Relaxed structures: GaSb/GaP0.375Sb0.625 on GaP0.1875Sb0.8125(001)

Each layer is strained to the substrate's lattice, and an alloy is one quasirandom cell.

Bulk GaP0.375Sb0.625, strained in its (001) plane (GaP0.375Sb0.625), relaxed in r2SCAN+rVV10:
{"group": "Pm", "cell": {"a": 8.461, "b": 8.461, "c": 11.459, "beta": 90.0}, "sites": [["Ga", "1a", 0.2536, 0, 0.3124], ["Ga", "1a", 0.2693, 0, 0.8202], ["Ga", "1a", 0.7271, 0, 0.8264], ["Ga", "1a", 0.75, 0, 0.3287], ["Ga", "1b", 0.2503, 0.5, 0.8047], ["Ga", "1b", 0.2666, 0.5, 0.303], ["Ga", "1b", 0.7288, 0.5, 0.3184], ["Ga", "1b", 0.7504, 0.5, 0.813], ["Ga", "2c", 0.0013, 0.2281, 0.5517], ["Ga", "2c", 0.0213, 0.2489, 0.0793], ["Ga", "2c", 0.4825, 0.2318, 0.0669], ["Ga", "2c", 0.4969, 0.2489, 0.5396], ["P", "1a", 0.0044, 0, 0.4293], ["P", "1a", 0.4918, 0, 0.9461], ["P", "1a", 0.4975, 0, 0.43], ["P", "1b", 0.4937, 0.5, 0.4302], ["P", "2c", 0.2572, 0.2453, 0.1952], ["Sb", "1a", 0.0044, 0, 0.9437], ["Sb", "1b", 0.0017, 0.5, 0.4323], ["Sb", "1b", 0.0073, 0.5, 0.9445], ["Sb", "1b", 0.4939, 0.5, 0.9436], ["Sb", "2c", 0.2547, 0.2433, 0.6803], ["Sb", "2c", 0.744, 0.244, 0.6818], ["Sb", "2c", 0.7467, 0.2454, 0.1919]]}

A superlattice of the two layers (48 Ga, 11 P and 37 Sb atoms), relaxed in r2SCAN:
96
Lattice="8.4612 0 0 0 8.4612 0 0 0 35.8413" pbc="T T T"
Ga 4.188 0.014 0.619
Ga 4.188 4.217 0.619
Ga 0.042 0.141 0.7
Ga 0.042 4.089 0.7
Sb 6.328 0.025 2.187
Sb 6.328 4.206 2.187
Sb 2.135 0.026 2.268
Sb 2.135 4.205 2.268
Ga 6.35 6.346 3.74
Ga 2.148 2.115 3.845
Ga 6.312 2.115 3.789
Ga 2.115 6.346 3.79
Sb 8.449 2.115 5.347
Sb 4.243 6.346 5.339
Sb 8.452 6.346 5.341
Sb 4.243 2.115 5.407
Ga 4.236 4.248 6.936
Ga 8.458 4.232 6.916
Ga 4.236 8.444 6.935
Ga 8.458 8.46 6.916
Sb 2.113 4.235 8.495
Sb 6.351 4.236 8.492
Sb 2.113 8.457 8.495
Sb 6.351 8.456 8.492
Ga 6.348 2.115 10.049
Ga 2.117 2.115 10.068
Ga 2.115 6.346 10.073
Ga 6.349 6.346 10.055
Sb 4.247 2.115 11.629
Sb 8.449 2.115 11.63
Sb 4.246 6.346 11.631
Sb 8.448 6.346 11.625
Ga 4.257 0.001 13.201
Ga 4.257 4.23 13.201
Ga 8.438 4.236 13.192
Ga 8.438 8.456 13.192
Sb 2.112 4.237 14.713
Sb 2.112 8.455 14.713
Sb 6.354 4.236 14.813
Sb 6.354 8.456 14.813
Ga 2.092 2.115 16.247
Ga 2.122 6.346 16.273
Ga 6.365 2.115 16.39
Ga 6.349 6.346 16.413
Sb 4.161 2.115 17.84
Sb 0.071 2.115 17.915
Sb 0.075 6.346 17.911
Sb 4.167 6.346 17.91
Ga 4.065 0.035 19.439
Ga 4.065 4.195 19.439
Ga 0.185 4.234 19.487
Ga 0.185 8.458 19.487
Sb 6.332 0.018 20.831
Sb 6.332 4.213 20.831
P 2.147 0.015 20.885
P 2.147 4.215 20.885
Ga 2.139 2.115 22.221
Ga 2.223 6.346 22.156
Ga 6.196 6.346 22.321
Ga 6.342 2.115 22.391
P 0.029 2.115 23.581
P 4.207 2.115 23.578
P 4.181 6.346 23.585
Sb 0.013 6.346 23.667
Ga 4.205 0.01 24.856
Ga 4.205 4.22 24.857
Ga 0.01 0.197 25.013
Ga 0.01 4.034 25.013
Sb 2.158 0.061 26.492
Sb 6.291 0.056 26.507
Sb 2.158 4.17 26.492
Sb 6.291 4.175 26.507
Ga 2.117 6.346 27.932
Ga 6.349 6.346 28.017
Ga 2.279 2.115 28.114
Ga 6.15 2.115 28.179
Sb 0.035 2.115 29.54
Sb 0.057 6.346 29.546
Sb 4.183 6.346 29.531
P 4.165 2.115 29.56
Ga 4.09 0.156 30.957
Ga 4.091 4.074 30.957
Ga 0.177 0.009 31.106
Ga 0.177 4.221 31.106
P 2.184 0.042 32.432
Sb 6.314 0.046 32.421
P 2.184 4.188 32.432
Sb 6.314 4.185 32.421
Ga 2.275 6.346 33.67
Ga 2.146 2.115 33.802
Ga 6.144 6.346 33.87
Ga 6.352 2.115 34.02
Sb 0.029 6.346 35.126
P 0.058 2.115 35.175
P 4.196 2.115 35.186
P 4.162 6.346 35.181
